Relaxed surfaces of Ti2Al4C5 (R-3m)

Miller indices refer to the conventional cell with roughly a = 3.3 Å, c = 39.7 Å. A slab's termination, or an adsorbate's site, needn't be the most stable one. Unless it was free, the lattice is the bulk crystal's, which may come from another functional.

A (0001) slab (4 Al, 5 C and 2 Ti atoms), relaxed in RPBE:
11
Lattice="3.2774 0 0 -1.6387 2.8383 0 0 0 26.1229" pbc="T T F"
Al 0 0 7.439
C 0 1.892 7.665
Al 0 1.892 9.65
C 0 0 10.56
Ti 1.639 0.946 11.843
C 0 1.892 13.061
Ti 0 0 14.28
C 1.639 0.946 15.563
Al 0 1.892 16.473
C 0 1.892 18.458
Al 1.639 0.946 18.684

A (0001) slab with C added as an adsorbate (12 Al, 16 C and 6 Ti atoms), relaxed in RPBE with the first 21 atoms held:
34
Lattice="0 5.6766 0 -4.9161 2.8383 0 0 0 26.1229" pbc="T T F"
Al 0 0 6.189
Al -1.639 2.838 6.189
Al -3.277 5.677 6.189
C -3.277 1.892 6.415
C 0 1.892 6.415
C -1.639 4.731 6.415
Al -3.277 1.892 8.4
Al 0 1.892 8.4
Al -1.639 4.731 8.4
C 0 0 9.31
C -1.639 2.838 9.31
C -3.277 5.677 9.31
Ti -1.639 0.946 10.593
Ti -3.277 3.784 10.593
Ti 0 3.784 10.593
C -3.277 1.892 11.811
C 0 1.892 11.811
C -1.639 4.731 11.811
Ti 0 0 13.03
Ti -1.639 2.838 13.03
Ti -3.277 5.677 13.03
C -3.277 3.772 14.328
C -4.915 6.619 14.323
C -1.64 6.619 14.323
Al -4.901 4.721 15.233
Al -1.654 4.721 15.233
Al -3.277 7.565 15.189
C -0.028 1.937 17.218
C -1.611 4.775 17.218
Al -1.698 1.007 17.534
Al -4.857 6.683 17.534
Al -3.277 4.071 17.87
C -3.277 7.297 18.765
C -3.277 2.75 19.353

A (0001) slab with C added as an adsorbate (12 Al, 16 C and 6 Ti atoms), relaxed in RPBE with the first 21 atoms held:
34
Lattice="0 5.6766 0 -4.9161 2.8383 0 0 0 26.1229" pbc="T T F"
Al 0 0 6.189
Al -1.639 2.838 6.189
Al -3.277 5.677 6.189
C -3.277 1.892 6.415
C 0 1.892 6.415
C -1.639 4.731 6.415
Al -3.277 1.892 8.4
Al 0 1.892 8.4
Al -1.639 4.731 8.4
C 0 0 9.31
C -1.639 2.838 9.31
C -3.277 5.677 9.31
Ti -1.639 0.946 10.593
Ti -3.277 3.784 10.593
Ti 0 3.784 10.593
C -3.277 1.892 11.811
C 0 1.892 11.811
C -1.639 4.731 11.811
Ti 0 0 13.03
Ti -1.639 2.838 13.03
Ti -3.277 5.677 13.03
C -1.622 0.936 14.373
C -3.278 3.804 14.373
C -0.017 3.774 14.373
Al -3.277 1.892 15.078
Al 0 1.892 15.266
Al -1.639 4.731 15.266
C -3.278 1.892 17.019
C 0 1.892 17.318
C -1.639 4.73 17.318
Al -1.544 0.891 17.711
Al -0.095 3.729 17.712
Al -3.277 3.894 17.711
C -3.278 7.569 18.375

A (0001) slab (12 Al, 15 C and 6 Ti atoms), relaxed in RPBE with the first 21 atoms held:
33
Lattice="0 5.6766 0 -4.9161 2.8383 0 0 0 26.1229" pbc="T T F"
Al 0 0 6.189
Al -1.639 2.838 6.189
Al -3.277 5.677 6.189
C -3.277 1.892 6.415
C 0 1.892 6.415
C -1.639 4.731 6.415
Al -3.277 1.892 8.4
Al 0 1.892 8.4
Al -1.639 4.731 8.4
C 0 0 9.31
C -1.639 2.838 9.31
C -3.277 5.677 9.31
Ti -1.639 0.946 10.593
Ti -3.277 3.784 10.593
Ti 0 3.784 10.593
C -3.277 1.892 11.811
C 0 1.892 11.811
C -1.639 4.731 11.811
Ti 0 0 13.03
Ti -1.639 2.838 13.03
Ti -3.277 5.677 13.03
C -1.638 0.946 14.312
C -3.277 3.786 14.312
C -0.001 3.784 14.312
Al -3.277 1.893 15.222
Al 0 1.893 15.224
Al -1.639 4.731 15.224
C -3.277 1.893 17.204
C 0 1.893 17.208
C -1.639 4.731 17.208
Al -1.639 0.947 17.432
Al -3.277 3.785 17.433
Al -4.915 6.624 17.432

A (0001) slab with H added as an adsorbate (12 Al, 15 C, 1 H and 6 Ti atoms), relaxed in RPBE with the first 21 atoms held:
34
Lattice="0 5.6766 0 -4.9161 2.8383 0 0 0 26.1229" pbc="T T F"
Al 0 0 6.189
Al -1.639 2.838 6.189
Al -3.277 5.677 6.189
C -3.277 1.892 6.415
C 0 1.892 6.415
C -1.639 4.731 6.415
Al -3.277 1.892 8.4
Al 0 1.892 8.4
Al -1.639 4.731 8.4
C 0 0 9.31
C -1.639 2.838 9.31
C -3.277 5.677 9.31
Ti -1.639 0.946 10.593
Ti -3.277 3.784 10.593
Ti 0 3.784 10.593
C -3.277 1.892 11.811
C 0 1.892 11.811
C -1.639 4.731 11.811
Ti 0 0 13.03
Ti -1.639 2.838 13.03
Ti -3.277 5.677 13.03
C -3.283 3.767 14.4
C -4.891 6.637 14.393
C -1.656 6.626 14.4
Al -3.271 1.896 15.202
Al -0.011 1.905 15.19
Al -1.633 4.714 15.19
C -0.043 1.883 17.19
C -1.669 4.698 17.19
Al -3.323 3.837 17.287
Al -1.616 6.557 17.287
C -3.311 7.55 17.326
Al -0.076 3.741 17.393
H -3.036 2.031 18.401
